Relaxed structures: SrLaCoH6

In SrLaCoH6, one Co atom in 8 was replaced by Fe or Pd. All runs used one cell of 72 atoms, in which the atoms and the lattice relaxed.

SrLaCoH6 (F-43m), spin-polarized, relaxed in HSE06 (doubtful):
{"group": "F-43m", "cell": {"a": 7.342}, "sites": [["Co", "4d", 0.25, 0.25, 0.75], ["H", "24g", 0.0126, 0.25, 0.75], ["La", "4b", 0, 0, 0.5], ["Sr", "4a", 0, 0, 0]]}

SrLaCoH6 (F-43m), spin-polarized, relaxed in HISS (doubtful):
{"group": "F-43m", "cell": {"a": 7.328}, "sites": [["Co", "4d", 0.25, 0.25, 0.75], ["H", "24g", 0.0111, 0.25, 0.75], ["La", "4b", 0, 0, 0.5], ["Sr", "4a", 0, 0, 0]]}

Fe substituting for Co in SrLaCoH6 (F-43m), 1 in 8, spin-polarized, relaxed in PBEsol:
{"group": "F-43m", "cell": {"a": 14.54}, "sites": [["Co", "4c", 0.25, 0.25, 0.25], ["Co", "24f", 0, 0, 0.2497], ["Fe", "4d", 0.25, 0.25, 0.75], ["H", "24f", 0, 0, 0.1383], ["H", "24f", 0, 0, 0.3611], ["H", "24g", 0.138, 0.25, 0.25], ["H", "24g", 0.1385, 0.25, 0.75], ["H", "96i", 0, 0.1114, 0.2499], ["La", "16e", 0.1254, 0.1254, 0.3746], ["La", "16e", 0.1255, 0.1255, 0.8745], ["Sr", "16e", 0.1247, 0.1247, 0.6247], ["Sr", "16e", 0.1251, 0.1251, 0.1251]]}

Fe substituting for Co in SrLaCoH6 (F-43m), 1 in 8, spin-polarized, relaxed in r2SCAN (doubtful):
{"group": "F-43m", "cell": {"a": 14.722}, "sites": [["Co", "4c", 0.25, 0.25, 0.25], ["Co", "24f", 0, 0, 0.25], ["Fe", "4d", 0.25, 0.25, 0.75], ["H", "24f", 0, 0, 0.1345], ["H", "24f", 0, 0, 0.3656], ["H", "24g", 0.1343, 0.25, 0.25], ["H", "24g", 0.1383, 0.25, 0.75], ["H", "96i", 0.0001, 0.1158, 0.7499], ["La", "16e", 0.1247, 0.1247, 0.8753], ["La", "16e", 0.1251, 0.1251, 0.3749], ["Sr", "16e", 0.1246, 0.1246, 0.6246], ["Sr", "16e", 0.1251, 0.1251, 0.1251]]}

Fe substituting for Co in SrLaCoH6 (F-43m), 1 in 8, spin-polarized, relaxed in HSE06 (doubtful):
{"group": "F-43m", "cell": {"a": 14.681}, "sites": [["Co", "4c", 0.25, 0.25, 0.25], ["Co", "24f", 0, 0, 0.2499], ["Fe", "4d", 0.25, 0.25, 0.75], ["H", "24f", 0, 0, 0.1313], ["H", "24f", 0, 0, 0.3683], ["H", "24g", 0.1315, 0.25, 0.25], ["H", "24g", 0.1395, 0.25, 0.75], ["H", "96i", 0.0006, 0.1188, 0.7503], ["La", "16e", 0.123, 0.123, 0.877], ["La", "16e", 0.1253, 0.1253, 0.3747], ["Sr", "16e", 0.1241, 0.1241, 0.6241], ["Sr", "16e", 0.1258, 0.1258, 0.1258]]}

Fe substituting for Co in SrLaCoH6 (F-43m), 1 in 8, spin-polarized, relaxed in HISS (doubtful):
{"group": "F-43m", "cell": {"a": 14.658}, "sites": [["Co", "4c", 0.25, 0.25, 0.25], ["Co", "24f", 0, 0, 0.2499], ["Fe", "4d", 0.25, 0.25, 0.75], ["H", "24f", 0, 0, 0.1304], ["H", "24f", 0, 0, 0.3691], ["H", "24g", 0.1307, 0.25, 0.25], ["H", "24g", 0.1392, 0.25, 0.75], ["H", "96i", 0.0007, 0.1196, 0.7504], ["La", "16e", 0.1228, 0.1228, 0.8772], ["La", "16e", 0.1252, 0.1252, 0.3748], ["Sr", "16e", 0.1241, 0.1241, 0.6241], ["Sr", "16e", 0.1259, 0.1259, 0.1259]]}

Pd substituting for Co in SrLaCoH6 (F-43m), 1 in 8, spin-polarized, relaxed in PBEsol:
{"group": "F-43m", "cell": {"a": 14.592}, "sites": [["Co", "4c", 0.25, 0.25, 0.25], ["Co", "24f", 0, 0, 0.2499], ["H", "24f", 0, 0, 0.1389], ["H", "24f", 0, 0, 0.3608], ["H", "24g", 0.1249, 0.25, 0.75], ["H", "24g", 0.1379, 0.25, 0.25], ["H", "96i", 0.0003, 0.1108, 0.25], ["La", "16e", 0.1235, 0.1235, 0.8765], ["La", "16e", 0.1255, 0.1255, 0.3745], ["Pd", "4d", 0.25, 0.25, 0.75], ["Sr", "16e", 0.124, 0.124, 0.624], ["Sr", "16e", 0.1254, 0.1254, 0.1254]]}

Pd substituting for Co in SrLaCoH6 (F-43m), 1 in 8, spin-polarized, relaxed in r2SCAN (doubtful):
{"group": "F-43m", "cell": {"a": 14.767}, "sites": [["Co", "4c", 0.25, 0.25, 0.25], ["Co", "24f", 0, 0, 0.2499], ["H", "24f", 0, 0, 0.1348], ["H", "24f", 0, 0, 0.365], ["H", "24g", 0.1253, 0.25, 0.75], ["H", "24g", 0.1349, 0.25, 0.25], ["H", "96i", 0.0004, 0.1146, 0.25], ["La", "16e", 0.1234, 0.1234, 0.8766], ["La", "16e", 0.125, 0.125, 0.375], ["Pd", "4d", 0.25, 0.25, 0.75], ["Sr", "16e", 0.1243, 0.1243, 0.6243], ["Sr", "16e", 0.1255, 0.1255, 0.1255]]}

Pd substituting for Co in SrLaCoH6 (F-43m), 1 in 8, spin-polarized, relaxed in HISS (doubtful):
{"group": "F-43m", "cell": {"a": 14.706}, "sites": [["Co", "4c", 0.25, 0.25, 0.25], ["Co", "24f", 0, 0, 0.25], ["H", "24f", 0, 0, 0.1308], ["H", "24f", 0, 0, 0.369], ["H", "24g", 0.1253, 0.25, 0.75], ["H", "24g", 0.1309, 0.25, 0.25], ["H", "96i", 0.0003, 0.1188, 0.25], ["La", "16e", 0.1229, 0.1229, 0.8771], ["La", "16e", 0.1252, 0.1252, 0.3748], ["Pd", "4d", 0.25, 0.25, 0.75], ["Sr", "16e", 0.1238, 0.1238, 0.6238], ["Sr", "16e", 0.1256, 0.1256, 0.1256]]}
